Relaxed point defects in Ca2Hf3O8 (C2/m)

Each is one defect in a periodic cell, named by the atoms that it adds and removes. Nearby atoms may have rearranged, and its site needn't be the most stable one. Unless it was free, the lattice is the bulk crystal's, which may come from another functional.

One interstitial Fe atom (Ca10FeHf15O40, charge -2, atomic moments summing to 2.1 μB), loosely relaxed in r2SCAN:
66
Lattice="-7.5706 -3.2247 5.0289 9.3758 0 5.0158 -5.6488 9.674 0.0044" pbc="T T T"
Hf -5.602 9.633 0.023
O -1.252 1.451 0.36
Ca -3.469 6.426 0.81
Fe -3.73 2.536 1.824
O 0.323 -0.007 2.063
O 0.253 3.223 2.132
O -5.314 3.556 2.188
O -5.33 6.47 2.221
Hf -1.194 1.702 2.406
Hf -0.908 4.782 2.494
Hf -6.718 4.979 2.497
Hf -6.589 8.006 2.524
Hf -0.964 8.146 2.471
O 3.391 0.007 2.833
O -7.959 6.549 2.825
O -2.355 3.424 2.907
O -2.277 6.5 2.945
O -2.262 -0.091 2.96
O 3.407 3.197 2.955
Ca 1.508 0.06 4.247
Ca -9.775 6.47 4.226
Ca 1.543 6.452 4.244
O 5.328 1.821 4.344
O -0.586 1.474 4.44
O -6.091 -1.878 4.495
O -0.448 -1.369 4.518
O -6.132 1.837 4.498
Ca -4.226 3.276 4.497
O -6.247 4.695 4.55
O 5.184 4.684 4.461
O -0.472 5.056 4.487
O -0.481 7.847 4.457
Hf -7.633 3.217 4.93
Hf -1.929 0.021 4.995
Hf -1.916 6.466 5.005
Hf 3.849 3.201 5.088
O -3.358 -1.402 5.512
O -9.025 1.818 5.537
O -9.055 4.622 5.536
O 2.284 4.65 5.517
O -3.374 5.08 5.544
O -3.357 7.864 5.53
O 2.306 8.252 5.532
O -3.41 1.376 5.557
O 2.369 1.815 5.578
Ca -5.407 -0.044 5.795
Ca 5.917 -0.027 5.773
Ca 0.325 3.193 5.767
Ca -5.382 6.463 5.77
O -1.557 0.027 7.047
O -7.239 3.243 7.062
O -1.606 3.189 7.134
O -7.25 6.442 7.139
O -1.575 6.378 7.061
O 4.159 -0.274 7.241
Hf -2.885 -1.699 7.506
Hf 2.696 -1.55 7.54
Hf 3.154 1.484 7.469
Hf -2.904 1.678 7.528
Hf -2.854 4.74 7.516
O 1.589 0.052 7.822
O -4.194 3.218 7.803
O 1.417 3.314 7.948
O -4.18 6.378 7.976
Ca -0.322 0.024 9.169
O -2.374 4.987 9.495

One interstitial Fe atom (Ca10FeHf15O40, charge -4, atomic moments summing to 1.9 μB), loosely relaxed in r2SCAN:
66
Lattice="-7.5706 -3.2247 5.0289 9.3758 0 5.0158 -5.6488 9.674 0.0044" pbc="T T T"
Hf -5.649 9.623 0.049
Ca -3.373 6.428 0.43
O -1.399 1.398 0.509
O -5.405 6.475 1.429
O -5.306 3.05 2.029
O 0.404 0.012 2.092
O 0.252 3.3 2.181
Hf -0.888 1.699 2.5
Hf -1.274 4.744 2.506
Hf -0.853 8.138 2.474
Hf -6.322 4.943 2.582
Hf -6.391 7.864 2.584
O -2.269 6.724 2.694
O 3.443 0.007 2.777
O -2.339 2.995 2.75
O 3.349 3.191 2.933
O -7.765 6.423 2.901
O -2.215 -0.028 2.953
Fe -4.121 6.19 3.073
Ca 1.552 -0.086 4.234
Ca -4.078 3.315 4.2
Ca -9.68 6.463 4.225
Ca 1.48 6.399 4.351
O -0.5 1.475 4.517
O -6.137 1.715 4.499
O 5.158 1.746 4.469
O 5.165 4.501 4.461
O -0.667 5.008 4.455
O -0.497 7.851 4.458
O -6.121 -1.807 4.57
O -0.495 -1.299 4.64
O -6.147 4.478 4.627
Hf -2.198 6.418 4.86
Hf -1.943 0.04 4.964
Hf -7.559 3.138 5.024
Hf 3.682 3.167 5.026
O -8.896 4.656 5.444
O -3.37 -1.375 5.521
O 2.277 1.72 5.522
O -9.076 1.752 5.497
O 2.265 4.524 5.519
O 2.274 8.299 5.541
O -3.389 1.448 5.583
O -3.352 7.939 5.644
O -3.449 4.95 5.744
Ca -5.369 6.432 5.667
Ca 5.968 -0.065 5.829
Ca -5.415 0.002 5.836
Ca 0.292 3.26 5.834
O -1.602 0.024 7.09
O -7.261 3.163 7.105
O -1.604 6.415 7.109
O -7.188 6.515 7.152
O 4.096 -0.052 7.251
O -1.564 3.189 7.326
Hf -2.862 -1.699 7.502
Hf 2.752 1.468 7.537
Hf 2.812 -1.583 7.58
Hf -2.915 1.679 7.553
Hf -2.851 4.759 7.596
O 1.473 -0.069 7.892
O 1.481 3.099 7.986
O -4.148 3.207 8.014
O -4.17 6.439 8.044
Ca -0.412 -0.077 9.258
O -2.313 5.13 9.55

One interstitial Fe atom (Ca10FeHf15O40, charge -3, atomic moments summing to 1.2 μB), loosely relaxed in r2SCAN:
66
Lattice="-7.5706 -3.2247 5.0289 9.3758 0 5.0158 -5.6488 9.674 0.0044" pbc="T T T"
Hf -5.602 9.614 0.025
O -1.258 1.426 0.336
Ca -3.472 6.408 0.819
Fe -3.701 2.542 1.905
O 0.342 -0.036 2.048
O 0.249 3.25 2.101
O -5.328 3.555 2.245
O -5.327 6.467 2.232
Hf -1.215 1.735 2.377
Hf -0.93 4.787 2.517
Hf -6.721 4.966 2.492
Hf -6.595 8.002 2.522
Hf -0.963 8.144 2.465
O 3.376 0.003 2.808
O -7.962 6.55 2.83
O -2.245 -0.084 2.95
O 3.414 3.184 2.928
O -2.328 3.429 3.013
O -2.281 6.5 2.961
Ca 1.499 0.075 4.237
Ca 1.543 6.447 4.249
Ca -9.78 6.459 4.215
O 5.353 1.791 4.265
O -0.563 1.47 4.436
O 5.205 4.69 4.433
O -6.094 -1.89 4.501
O -0.452 -1.371 4.514
O -6.142 1.837 4.532
Ca -4.24 3.284 4.502
O -0.453 5.083 4.505
O -0.49 7.875 4.458
O -6.266 4.692 4.571
Hf -7.638 3.203 4.932
Hf -1.924 0.041 4.979
Hf -1.911 6.49 5.021
Hf 3.935 3.162 5.128
O -3.36 -1.397 5.465
O -3.415 1.376 5.541
O -9.076 4.611 5.538
O 2.303 4.648 5.525
O -3.381 5.105 5.541
O -3.364 7.88 5.538
O 2.311 8.235 5.524
O -9.043 1.819 5.56
O 2.394 1.807 5.588
Ca -5.41 -0.036 5.775
Ca 5.905 0.047 5.787
Ca 0.349 3.185 5.766
Ca -5.387 6.466 5.758
O -1.558 0.032 7.023
O -7.244 3.247 7.072
O -1.623 3.186 7.105
O -7.272 6.437 7.088
O -1.575 6.374 7.068
O 4.164 -0.301 7.253
Hf -2.912 -1.693 7.465
Hf 3.221 1.5 7.474
Hf -2.918 1.658 7.522
Hf -2.858 4.737 7.504
Hf 2.676 -1.535 7.558
O -4.205 3.215 7.779
O 1.587 0.059 7.852
O 1.39 3.323 7.958
O -4.189 6.373 7.968
Ca -0.336 0.01 9.194
O -2.379 4.962 9.484

One interstitial Fe atom (Ca10FeHf15O40, charge -1, atomic moments summing to 1.3 μB), loosely relaxed in r2SCAN:
66
Lattice="-7.5706 -3.2247 5.0289 9.3758 0 5.0158 -5.6488 9.674 0.0044" pbc="T T T"
O -1.378 1.416 0.452
Ca -3.468 6.425 0.791
Fe -3.735 2.53 1.415
O 0.326 0.018 2.072
O 0.269 3.186 2.185
O -5.273 3.496 2.197
O -5.322 6.453 2.226
Hf -1.075 1.664 2.475
Hf -0.96 4.748 2.493
Hf -6.673 4.94 2.54
Hf -6.582 7.977 2.537
Hf -0.959 8.13 2.482
O -2.386 3.266 2.734
O 3.425 -0.006 2.883
O 3.402 3.195 2.937
O -2.275 6.439 2.946
O -7.923 6.513 2.878
O -2.248 -0.077 2.978
Ca 1.528 6.425 4.236
Ca 1.525 0.03 4.277
Ca -9.777 6.451 4.265
Ca -4.17 3.246 4.378
O 5.157 4.703 4.446
O -6.134 -1.86 4.516
O -0.449 -1.398 4.525
O -0.55 1.431 4.472
O -6.09 1.807 4.509
O 5.316 1.856 4.492
O -0.537 4.982 4.485
O -0.476 7.795 4.467
O -6.215 4.658 4.567
Hf -1.929 -0.029 5.029
Hf -7.583 3.173 4.963
Hf 3.74 3.262 5.048
Hf -1.933 6.434 5.018
Hf 3.732 9.641 5.025
O -3.371 1.367 5.535
O -9.017 1.794 5.528
O -9.02 4.607 5.545
O -3.359 7.844 5.538
O 2.317 8.224 5.549
O -3.335 -1.447 5.581
O 2.331 1.82 5.568
O 2.237 4.664 5.564
O -3.381 5.047 5.55
Ca 5.924 -0.116 5.813
Ca -5.385 -0.048 5.805
Ca 0.309 3.179 5.807
Ca -5.385 6.44 5.795
O -1.551 0.004 7.08
O -7.247 3.169 7.082
O -1.583 6.385 7.075
O 4.151 -0.243 7.249
O -1.604 3.203 7.167
O -7.237 6.428 7.218
Hf 2.719 -1.549 7.54
Hf 3.112 1.506 7.464
Hf -2.904 1.686 7.521
Hf -2.871 4.739 7.528
Hf -2.853 -1.688 7.585
O 1.592 0.059 7.802
O -4.2 3.213 7.797
O 1.488 3.222 7.959
O -4.201 6.4 7.986
Ca -0.286 0.058 9.128
O -2.406 5.001 9.519

One interstitial Fe atom (Ca10FeHf15O40, charge +1, atomic moments summing to 3 μB), loosely relaxed in r2SCAN:
66
Lattice="-7.5706 -3.2247 5.0289 9.3758 0 5.0158 -5.6488 9.674 0.0044" pbc="T T T"
O -1.512 1.452 0.517
Ca -3.461 6.472 0.748
Fe -3.401 2.56 1.321
O 0.325 0.048 2.053
O -5.242 3.255 2.071
O 0.288 3.212 2.182
O -5.297 6.445 2.196
Hf -0.969 1.671 2.529
Hf -0.958 4.77 2.48
Hf -6.615 4.957 2.535
Hf -6.564 7.982 2.518
Hf -0.969 8.153 2.499
O -2.352 3.251 2.807
O 3.417 0.013 2.888
O 3.379 3.227 2.941
O -7.881 6.474 2.857
O -2.272 6.452 2.928
O -2.255 -0.053 2.966
Ca 1.532 6.449 4.221
Ca 1.54 0.019 4.283
Ca -9.767 6.465 4.267
Ca -4.168 3.241 4.389
O -6.169 -1.788 4.491
O -0.46 -1.394 4.503
O -0.537 1.429 4.512
O -6.144 1.812 4.492
O -6.147 4.644 4.514
O 5.118 4.694 4.455
O -0.52 5 4.467
O -0.473 7.8 4.469
O 5.208 1.873 4.586
Hf -1.932 -0.029 5.023
Hf -7.582 3.23 5.001
Hf 3.662 3.309 4.969
Hf -1.938 6.423 4.991
O -3.37 1.382 5.532
O -9.007 1.827 5.511
O 2.323 1.848 5.532
O -9.001 4.651 5.542
O -3.336 7.856 5.521
O 2.313 8.259 5.542
O -3.342 -1.439 5.6
O 2.268 4.672 5.56
O -3.369 5.053 5.559
Ca 5.928 -0.193 5.8
Ca -5.392 -0.014 5.799
Ca 0.267 3.233 5.797
Ca -5.381 6.465 5.799
O -1.584 0.011 7.094
O -7.245 3.2 7.077
O -1.574 6.45 7.073
O 4.092 -0.027 7.202
O -1.592 3.241 7.214
O -7.233 6.452 7.252
Hf 2.787 -1.534 7.497
Hf 2.831 1.524 7.505
Hf -2.895 1.729 7.498
Hf -2.884 4.769 7.543
Hf -2.862 -1.699 7.575
O 1.512 0.026 7.741
O -4.195 3.243 7.798
O 1.5 3.223 7.951
O -4.193 6.473 7.964
Ca -0.29 0.128 9.07
O -2.442 5.075 9.529
Hf 1.774 -3.189 10.016

One interstitial Fe atom (Ca10FeHf15O40, charge +3, atomic moments summing to 4.8 μB), loosely relaxed in r2SCAN:
66
Lattice="-7.5706 -3.2247 5.0289 9.3758 0 5.0158 -5.6488 9.674 0.0044" pbc="T T T"
Hf -0.024 -0.01 0.024
O -1.309 1.655 0.463
Ca -3.522 6.485 0.774
O 0.359 3.22 1.992
O 0.308 0.025 2.068
O -5.323 3.162 2.09
O -5.339 6.467 2.19
Hf -6.595 4.919 2.528
Hf -6.634 7.978 2.535
Hf -0.961 8.117 2.513
Hf -0.981 1.671 2.583
Hf -0.958 4.772 2.585
O 3.381 -0.034 2.761
O -2.21 3.232 2.881
O -7.89 6.43 2.873
O -2.261 6.384 2.95
O -2.258 0.06 2.969
O 3.392 3.218 2.962
Ca 1.549 -0.016 4.199
Ca -4.047 3.243 4.274
Ca -9.707 6.411 4.289
Ca 1.529 6.467 4.294
O -0.475 -1.397 4.494
O -0.451 1.441 4.51
O 5.087 1.771 4.499
O -6.097 4.543 4.518
O 5.084 4.643 4.542
O -0.479 5.03 4.526
O -0.52 7.853 4.495
O -6.301 -1.565 4.6
O -6.272 1.566 4.595
Fe -7.576 -0.002 5.043
Hf -7.556 3.232 5.035
Hf 3.645 3.21 5.004
Hf -1.926 6.447 5.04
Hf -1.851 0.011 5.07
O -3.29 -1.421 5.533
O -8.85 1.562 5.487
O -9.027 4.527 5.548
O -3.292 1.451 5.575
O 2.246 1.781 5.564
O 2.271 4.619 5.581
O -3.333 5.042 5.584
O -3.373 7.865 5.553
O 2.244 8.353 5.561
Ca 5.842 -0.022 5.8
Ca -5.383 6.428 5.785
Ca -5.042 0.003 5.895
Ca 0.247 3.238 5.876
O -1.597 0.004 7.112
O -7.244 3.193 7.1
O -1.592 6.511 7.129
O 4.004 -0.01 7.193
O -7.244 6.408 7.204
O -1.585 3.256 7.314
Hf -2.884 -1.762 7.532
Hf 2.753 -1.551 7.49
Hf 2.776 1.551 7.491
Hf -2.892 1.759 7.571
Hf -2.892 4.778 7.567
O -4.181 3.263 7.904
O 1.487 3.197 8.006
O -4.181 6.478 8.007
O 1.436 0.001 8.082
Ca -0.733 -0.005 9.208
O -2.397 5.144 9.56

One interstitial Fe atom (Ca20FeHf30O80, charge +2, atomic moments summing to 3.9 μB), loosely relaxed in r2SCAN:
131
Lattice="7.454 0 10.0402 -3.8436 6.4493 10.049 -1.9218 -12.8987 5.0245" pbc="T T T"
O 0.324 0.016 2.06
Hf -0.947 -4.754 2.503
Ca 1.55 -0.012 4.24
O -0.462 -5.091 4.499
O -0.497 -1.4 4.488
O -0.479 1.424 4.492
O -0.565 -8.006 4.555
Fe -1.922 -9.674 5.024
Hf -1.911 -6.43 5.022
Hf -1.922 0.002 5.049
O 2.294 -1.822 5.536
Ca 0.291 -3.226 5.783
O -1.594 -9.677 7.049
O -1.589 -6.472 7.087
O -1.581 0.006 7.094
O -1.594 -3.24 7.187
O 4.027 0.015 7.212
O -1.595 3.233 7.235
Hf 2.777 -4.915 7.538
Hf -2.881 -4.746 7.531
Hf -2.878 -1.706 7.528
Hf 2.756 -1.534 7.526
Hf 2.689 1.505 7.499
Hf -2.885 4.746 7.541
O 1.434 -0.025 7.829
O 1.505 -6.464 7.852
O 1.518 -9.674 7.984
O 1.459 -3.234 7.972
Ca -0.365 -6.435 9.264
Ca 5.242 -3.224 9.282
Ca -0.4 -0.013 9.289
O 3.254 -8.266 9.548
O -2.409 -7.868 9.525
O -2.424 -5.047 9.509
O 3.238 -4.627 9.528
O 3.227 -1.807 9.516
O -2.422 -1.421 9.518
O -2.428 1.406 9.534
O 3.162 1.803 9.501
O -2.4 5.099 9.53
Hf 1.805 -9.674 10.043
Hf -3.844 -6.449 10.048
Hf 1.801 -3.221 10.041
Hf 7.443 -0.02 10.042
Hf 1.725 3.223 10.024
O 0.357 -11.082 10.54
O 0.356 -8.265 10.54
O 0.37 -4.631 10.567
O 0.368 -1.818 10.576
O 5.994 -1.358 10.566
O 0.33 1.815 10.572
Ca -1.662 -9.678 10.83
Ca 3.982 -6.437 10.824
Ca -1.635 -3.23 10.812
Ca 3.95 0.005 10.789
Ca -1.658 3.232 10.82
O 2.093 -9.674 12.104
O -3.504 -6.411 12.129
O 2.15 -3.23 12.11
O -3.498 -0.039 12.13
O 2.135 3.222 12.086
O 2.109 -6.468 12.236
O -3.531 -3.229 12.207
O 2.133 0.006 12.222
O -3.524 3.238 12.231
Hf 0.771 -7.957 12.523
Hf -4.786 -4.773 12.523
Hf -4.773 -1.671 12.519
Hf 0.846 -4.915 12.55
Hf 6.48 -1.696 12.562
Hf 0.851 -1.525 12.556
Hf 0.838 1.524 12.557
O -0.483 -6.422 12.861
O 5.213 -3.238 12.882
O -0.444 -0.006 12.891
O -0.511 -9.672 12.977
O 5.205 -9.672 13.039
O 5.209 -6.466 13.004
O -0.446 -3.222 13.027
O 5.187 0.039 12.983
O -0.462 3.23 13.003
Ca 3.048 -9.676 14.197
Ca -2.284 -6.43 14.327
Ca 3.347 -3.233 14.293
Ca -2.261 -0.005 14.324
Ca 3.324 3.23 14.301
O 1.244 -8.255 14.524
O 1.348 -4.646 14.541
O 1.36 -1.816 14.541
O 1.322 1.819 14.537
O 1.319 4.632 14.546
O -4.417 -4.893 14.603
Hf -0.036 -3.222 15.088
Hf -0.112 3.221 15.072
O 4.176 -11.342 15.534
O 4.184 -8.006 15.534
O -1.582 -8.253 15.596
O 4.089 -5.1 15.583
O -1.478 -4.644 15.612
O -1.474 -1.803 15.612
O 4.117 -1.406 15.579
O 4.11 1.421 15.595
O -1.538 1.807 15.597
Ca 2.051 -6.469 15.809
Ca 2.089 0.012 15.824
Ca -3.281 -3.222 15.94
O 0.23 3.234 17.141
O 0.278 -3.226 17.16
O 0.249 -6.478 17.275
O 0.255 0.025 17.284
Hf 4.54 -11.228 17.619
Hf 4.553 -8.126 17.614
Hf -1.079 -7.984 17.587
Hf -1.004 -4.943 17.613
Hf -1.001 -1.505 17.614
Hf 4.567 1.706 17.585
O 3.298 -9.67 17.93
O -2.343 -6.431 17.901
O 3.283 -3.233 17.877
O 3.283 3.24 17.925
O 3.271 -6.488 18.008
O 3.269 -0.006 18.019
Ca 1.429 -3.221 19.307
O -0.588 -4.633 19.596
Hf 3.611 -0.002 20.064
O 2.19 -7.852 20.627
O 2.175 -5.031 20.612
O 2.168 -1.425 20.621
O 2.186 1.4 20.625
Ca 0.132 -6.463 20.873
O 1.356 -6.427 23.051
